Relaxed crystal structures

Nb4FeGe (P4/mcc), relaxed in r2SCAN:
{"group": "P4/mcc", "cell": {"a": 6.277, "c": 5.043}, "sites": [["Nb", "8m", 0.1494, 0.3322, 0], ["Fe", "2a", 0, 0, 0.25], ["Ge", "2c", 0.5, 0.5, 0.25]]}

Fe6IrGe (R-3m), relaxed in r2SCAN:
{"group": "R-3m", "cell": {"a": 8.328, "c": 5.001}, "sites": [["Ge", "3a", 0, 0, 0], ["Ir", "3b", 0, 0, 0.5], ["Fe", "9d", 0.5, 0, 0.5], ["Fe", "9e", 0.5, 0, 0]]}
